Relaxed point defects in Li3MgMnN3 (R-3)

Each is one defect in a periodic cell, named by the atoms that it adds and removes. Nearby atoms may have rearranged, and its site needn't be the most stable one. Unless it was free, the lattice is the bulk crystal's, which may come from another functional.

One N vacancy (Li42Mg14Mn14N41, net moment 1 μB), relaxed in r2SCAN:
111
Lattice="2.7698 7.9957 -5.9095 -5.5396 6.3966 5.9095 8.3094 1.5991 5.9095" pbc="T T T"
Mg 2.748 7.996 -3.097
N 1.957 3.117 -1.497
N 1.736 6.352 -1.499
N 4.757 7.875 -1.476
N 1.874 9.716 -1.518
Li 0.657 1.738 -0.694
Li 0.967 4.526 -0.687
Li 3.448 6.518 -0.691
Li 6.7 8.149 -0.709
Li 1.168 8.165 -0.691
Li 3.719 9.292 -0.709
Li 9.252 9.312 -0.704
Li 0.648 11.294 -0.711
Li -1.61 12.966 -0.701
Li 2.112 3.103 0.719
Li -0.939 5.083 0.716
Li 4.595 5.111 0.749
Li 7.148 6.21 0.717
Li 1.627 6.258 0.737
Li -0.657 7.861 0.692
Li 4.863 7.892 0.736
Li 1.822 9.909 0.694
Li 7.333 9.871 0.717
Li 4.427 11.011 0.674
Li -1.199 11.053 0.677
Li 2.085 12.698 0.683
N 6.475 4.59 1.437
N 0.812 1.7 1.504
N -1.7 3.253 1.49
N 3.827 3.273 1.503
N 0.899 4.663 1.507
N -1.942 6.488 1.517
N 3.562 6.539 1.529
N 9.117 6.493 1.507
N 6.594 8.036 1.51
N 1.042 8.1 1.485
N -1.888 9.452 1.465
N 3.65 9.516 1.523
N 9.192 9.455 1.499
N 0.778 11.303 1.456
N 6.355 11.293 1.505
N 3.816 12.821 1.515
N -1.727 12.853 1.506
N 0.881 14.252 1.499
Mn 0.004 3.204 1.87
Mn 5.532 3.186 1.851
Mn -2.76 7.987 1.871
Mn 8.302 7.995 1.871
Mn 2.74 8.063 1.909
Mn -0.018 12.798 1.862
Mn 5.543 12.786 1.87
Mg -0.111 9.607 2.682
Mg -2.744 4.775 2.814
Mg 8.306 4.804 2.826
Mg 2.741 4.855 2.839
Mg 2.748 14.437 2.795
Mg 5.495 9.549 2.881
Mg 2.928 11.353 2.947
Mg 2.753 1.604 3.113
Mg 0.008 6.378 3.142
Mg -2.788 11.213 3.111
Mg 8.305 11.167 3.101
Mg 5.522 6.482 3.183
Mn -0.011 3.18 4.04
Mn 5.545 3.203 4.034
Mn 2.818 7.923 4.038
Mn -2.784 8.004 4.047
Mn 8.337 7.999 4.045
Mn 0.019 12.767 4.039
Mn 5.541 12.799 4.045
N 4.646 1.74 4.397
N 1.697 3.126 4.421
N 7.251 3.153 4.405
N -0.85 4.672 4.404
N 4.742 4.709 4.414
N 1.793 6.487 4.438
N 7.438 6.544 4.415
N -3.682 6.552 4.425
N -1.085 7.941 4.426
N 4.583 8.04 4.418
N 7.538 9.501 4.426
N -0.867 11.302 4.379
N 4.639 11.347 4.418
N 1.732 12.687 4.385
N 7.246 12.741 4.407
N 4.737 14.303 4.425
Li 3.438 3.318 5.177
Li 1.124 4.93 5.215
Li 6.702 4.973 5.202
Li -1.842 6.104 5.192
Li 3.687 6.065 5.235
Li 0.612 7.943 5.23
Li 6.26 8.124 5.229
Li -1.597 9.764 5.206
Li 0.99 10.86 5.175
Li 6.505 10.908 5.198
Li 3.432 12.901 5.21
Li 4.071 9.74 5.254
Li 7.148 3.034 6.62
Li 4.889 4.671 6.621
Li -3.737 6.689 6.619
Li 1.808 6.653 6.618
Li -1.21 7.841 6.618
Li 4.415 7.807 6.6
Li 4.581 11.484 6.633
Li 4.867 14.284 6.616
Li 2.131 9.397 6.737
N 3.67 6.242 7.413
N 0.779 8.061 7.398
N 3.847 9.631 7.426
Mg 2.799 7.979 9.052
